Relaxed point defects in MgBeTe2 (I-42d)

Each is one defect in a periodic cell, named by the atoms that it adds and removes. Nearby atoms may have rearranged, and its site needn't be the most stable one. Unless it was free, the lattice is the bulk crystal's, which may come from another functional.

One interstitial Cd atom (Be24CdMg24Te48, charge +2), relaxed in r2SCAN+rVV10:
97
Lattice="-9.1936 -9.1936 -5.8421 9.1936 -9.1936 -5.8421 6.1291 -6.1291 11.6842" pbc="T T T"
Te 1.806 -16.866 -10.219
Mg -0.014 -15.339 -8.778
Te -4.622 -13.548 -7.286
Te 1.525 -13.538 -7.33
Te 1.656 -19.562 -7.167
Mg 2.995 -15.392 -5.912
Be -0.019 -12.303 -5.859
Be 6.024 -12.226 -5.901
Mg -3.086 -9.233 -5.855
Be -0.006 -18.363 -5.785
Mg 3.047 -9.196 -5.833
Te 4.906 -19.895 -4.363
Te -1.27 -13.813 -4.379
Te 4.747 -13.805 -4.386
Cd 7.765 -13.81 -4.384
Te -4.891 -10.766 -4.38
Te 1.251 -10.771 -4.422
Te 7.425 -10.76 -4.379
Te -1.264 -7.696 -4.41
Te 4.912 -7.721 -4.4
Te 1.259 -16.85 -4.336
Be -0.016 -9.254 -2.976
Mg -3.101 -6.184 -3.014
Mg 3.128 -6.136 -2.989
Mg 3.048 -18.422 -2.913
Be 6.027 -15.385 -2.869
Be -0.016 -15.318 -2.897
Mg -3.069 -12.283 -2.929
Mg 2.993 -12.228 -2.851
Be -6.095 -9.185 -2.94
Be 6.132 -9.207 -2.871
Mg 9.344 -12.091 -2.681
Te 1.652 -8.053 -1.603
Te 4.603 -22.726 -1.474
Te -1.542 -16.599 -1.457
Te -1.527 -10.48 -1.475
Te -4.567 -7.927 -1.48
Te -1.55 -4.367 -1.511
Te 4.574 -16.631 -1.429
Te 1.521 -14.075 -1.432
Te 7.643 -14.04 -1.415
Te 4.627 -10.497 -1.446
Te 7.673 -7.948 -1.446
Mg 0.146 -6.323 -0.26
Be -3.067 -9.218 -0.052
Mg 6.131 -18.426 0.025
Be 9.237 -15.361 0.026
Be 3.046 -15.336 0.026
Mg -0.016 -12.277 0.015
Be 3.096 -9.236 0.014
Mg 6.126 -6.145 0.005
Be 3.032 -3.061 -0.025
Mg -6.062 -12.282 0.058
Mg 6.093 -12.233 0.099
Te -1.77 -7.655 1.443
Te 4.31 -19.94 1.467
Te 1.791 -16.881 1.465
Te 7.919 -16.853 1.455
Te -1.821 -13.809 1.451
Te 4.32 -13.825 1.486
Te 10.463 -13.789 1.455
Te 1.804 -10.745 1.454
Te 7.938 -10.724 1.486
Te 4.3 -7.659 1.457
Te 1.689 -4.613 1.452
Be 3.046 -18.407 2.932
Be 9.179 -18.402 2.9
Mg 0.006 -15.318 2.895
Mg 12.273 -15.319 2.901
Be -3.044 -12.27 2.921
Be 3.059 -12.276 2.933
Be 9.194 -12.272 2.937
Mg 0.034 -9.233 2.948
Mg 6.113 -9.189 2.927
Be 3.03 -6.162 2.935
Mg 6.12 -15.347 2.952
Te 10.7 -17.101 4.347
Te 4.583 -17.157 4.383
Te 1.526 -13.539 4.386
Te 7.661 -13.536 4.383
Te -1.531 -11.002 4.382
Te 4.597 -11.009 4.373
Te 10.724 -11.021 4.396
Te 1.529 -7.414 4.393
Te 4.572 -4.882 4.364
Mg -3.026 -15.308 5.802
Be 0 -12.272 5.833
Be 6.125 -12.273 5.829
Be 12.273 -12.28 5.838
Mg 3.079 -9.217 5.834
Mg 9.186 -9.206 5.837
Be 6.118 -6.149 5.829
Te 7.393 -10.754 7.302
Te 1.255 -10.722 7.282
Te 4.861 -7.683 7.301
Be 6.177 -9.178 8.731
Te 7.664 -7.931 10.202

One interstitial Cd atom (Be24CdMg24Te48), relaxed in r2SCAN+rVV10:
97
Lattice="-9.1936 -9.1936 -5.8421 9.1936 -9.1936 -5.8421 6.1291 -6.1291 11.6842" pbc="T T T"
Te 1.798 -16.86 -10.215
Mg -0.012 -15.333 -8.771
Te 1.573 -19.611 -7.257
Te -4.574 -13.524 -7.32
Te 1.523 -13.542 -7.306
Mg 3.015 -15.377 -5.881
Be 6.129 -12.236 -5.872
Be -0.006 -18.373 -5.818
Be -0.003 -12.269 -5.85
Be -6.065 -12.246 -5.849
Te 4.845 -19.948 -4.388
Te 1.257 -16.859 -4.354
Te -1.263 -13.789 -4.38
Te 4.724 -13.796 -4.376
Cd 7.714 -13.8 -4.372
Te -4.839 -10.695 -4.391
Te 1.259 -10.727 -4.401
Te -1.25 -7.676 -4.406
Te 4.85 -7.638 -4.383
Te 7.393 -10.634 -4.347
Mg -3.097 -6.168 -3.008
Mg 3.07 -18.399 -2.921
Be 6.117 -15.353 -2.874
Be -0.003 -15.311 -2.91
Mg -3.071 -12.262 -2.939
Mg 3.008 -12.218 -2.87
Be -6.11 -9.182 -2.924
Be -0.006 -9.209 -2.941
Be 6.114 -9.132 -2.904
Mg 3.065 -6.105 -2.935
Mg 9.291 -12.252 -2.824
Te -1.565 -4.329 -1.656
Te 4.611 -22.72 -1.455
Te -1.527 -16.577 -1.452
Te -1.53 -10.477 -1.48
Te 4.614 -10.457 -1.459
Te 1.572 -7.967 -1.504
Te -4.577 -7.935 -1.464
Te 4.577 -16.608 -1.428
Te 1.518 -14.055 -1.435
Te 7.66 -7.911 -1.434
Te 7.623 -14.061 -1.256
Mg 0.095 -6.141 -0.09
Be 3.073 -21.457 -0.004
Mg 0.017 -18.382 -0.013
Mg 6.139 -18.396 0.011
Be -3.046 -15.296 0.002
Be 3.048 -15.322 0.02
Mg -0.009 -12.248 0.018
Be -3.083 -9.258 -0.014
Be 3.081 -9.208 0.005
Mg 6.119 -6.121 0.02
Be 9.215 -15.354 0.071
Mg 6.087 -12.221 0.097
Te -1.804 -7.76 1.439
Te 4.333 -19.927 1.451
Te 1.796 -16.859 1.472
Te 7.934 -16.883 1.49
Te -1.789 -13.786 1.478
Te 4.294 -13.795 1.494
Te 10.472 -13.804 1.494
Te 1.799 -10.72 1.464
Te 7.944 -10.716 1.489
Te 4.352 -7.692 1.468
Te 1.951 -4.597 1.46
Be 3.078 -18.394 2.909
Be 9.188 -18.413 2.931
Mg -0.006 -15.335 2.936
Mg 6.132 -15.321 2.913
Mg 12.284 -15.328 2.93
Be -3.067 -12.258 2.922
Be 3.04 -12.256 2.94
Be 9.204 -12.262 2.934
Mg 0.015 -9.2 2.942
Mg 6.141 -9.198 2.949
Be 3.126 -6.144 2.929
Te 4.603 -17.129 4.371
Te 10.711 -17.111 4.368
Te 1.513 -13.522 4.392
Te 7.661 -13.524 4.374
Te -1.54 -10.994 4.377
Te 4.584 -10.993 4.389
Te 10.737 -10.998 4.383
Te 1.533 -7.375 4.379
Te 4.621 -4.861 4.389
Mg -3.043 -15.324 5.831
Mg 3.076 -15.32 5.817
Mg 9.194 -15.315 5.84
Be -0.025 -12.261 5.841
Be 6.131 -12.259 5.829
Mg 3.06 -9.185 5.848
Mg 3.062 -3.095 5.852
Te 1.239 -10.726 7.28
Te 7.405 -10.721 7.269
Te 4.878 -7.633 7.272
Be 6.151 -9.169 8.693
Te 7.66 -7.956 10.229

One interstitial Cd atom (Be24CdMg24Te48, charge +1, atomic moments summing to 0.5 μB), relaxed in r2SCAN+rVV10:
97
Lattice="-9.1936 -9.1936 -5.8421 9.1936 -9.1936 -5.8421 6.1291 -6.1291 11.6842" pbc="T T T"
Te 1.804 -16.861 -10.224
Mg -0.01 -15.335 -8.779
Te -4.592 -13.536 -7.307
Te 1.525 -13.539 -7.322
Te 1.621 -19.579 -7.21
Mg 3.006 -15.386 -5.905
Be -6.11 -12.255 -5.857
Be -0.009 -12.283 -5.86
Be 6.069 -12.221 -5.902
Be -0.007 -18.366 -5.805
Te 4.879 -19.919 -4.38
Te 1.26 -16.853 -4.352
Te -1.263 -13.799 -4.386
Te 4.751 -13.8 -4.388
Cd 7.747 -13.804 -4.383
Te -4.861 -10.73 -4.388
Te 1.26 -10.749 -4.416
Te 7.413 -10.702 -4.37
Te -1.255 -7.684 -4.412
Te 4.883 -7.684 -4.398
Be -0.008 -9.232 -2.966
Mg -3.101 -6.179 -3.016
Mg 3.103 -6.119 -2.97
Mg 3.058 -18.412 -2.924
Be 6.065 -15.379 -2.87
Be -0.009 -15.315 -2.911
Mg -3.063 -12.27 -2.937
Mg 3.004 -12.22 -2.862
Be -6.101 -9.183 -2.939
Be 6.127 -9.177 -2.897
Mg 9.325 -12.165 -2.749
Te 1.619 -8.017 -1.562
Te -1.558 -4.342 -1.586
Te 4.614 -22.719 -1.466
Te -1.533 -16.587 -1.46
Te -1.524 -10.476 -1.479
Te 4.623 -10.474 -1.455
Te -4.572 -7.936 -1.476
Te 4.571 -16.623 -1.427
Te 1.52 -14.065 -1.442
Te 7.668 -7.932 -1.45
Te 7.635 -14.057 -1.346
Mg 0.127 -6.239 -0.184
Mg 0.007 -18.387 -0.013
Mg 6.136 -18.417 0.012
Be 9.224 -15.361 0.039
Be -3.059 -15.321 -0.009
Be 3.045 -15.327 0.02
Mg -6.091 -12.288 0.034
Mg -0.008 -12.263 0.014
Be -3.069 -9.232 -0.034
Be 3.094 -9.223 0.009
Mg 6.131 -6.134 0.005
Mg 6.09 -12.227 0.094
Te -1.783 -7.708 1.444
Te 4.324 -19.932 1.456
Te 1.794 -16.868 1.466
Te 7.924 -16.868 1.467
Te -1.799 -13.799 1.459
Te 4.309 -13.81 1.487
Te 10.465 -13.797 1.467
Te 1.804 -10.732 1.458
Te 7.944 -10.721 1.483
Te 4.336 -7.675 1.457
Te 1.824 -4.605 1.455
Be 3.064 -18.398 2.916
Be 9.181 -18.408 2.908
Mg 0 -15.328 2.915
Mg 6.124 -15.335 2.932
Mg 12.283 -15.318 2.91
Be -3.051 -12.266 2.914
Be 3.051 -12.265 2.934
Be 9.203 -12.265 2.931
Mg 0.031 -9.221 2.947
Mg 6.13 -9.195 2.936
Be 3.083 -6.15 2.924
Te 10.704 -17.102 4.343
Te 4.592 -17.143 4.376
Te 1.52 -13.531 4.384
Te 7.66 -13.525 4.371
Te -1.531 -11.005 4.374
Te 4.592 -11 4.378
Te 10.734 -11.01 4.388
Te 1.535 -7.394 4.378
Te 4.602 -4.87 4.373
Mg -3.029 -15.315 5.812
Mg 3.061 -15.339 5.82
Mg 9.183 -15.316 5.837
Be -0.006 -12.266 5.834
Be 6.129 -12.263 5.826
Be 12.273 -12.272 5.835
Mg 3.068 -9.2 5.833
Te 1.25 -10.722 7.277
Te 7.4 -10.735 7.283
Te 4.868 -7.66 7.281
Be 6.163 -9.171 8.712
Te 7.665 -7.945 10.217
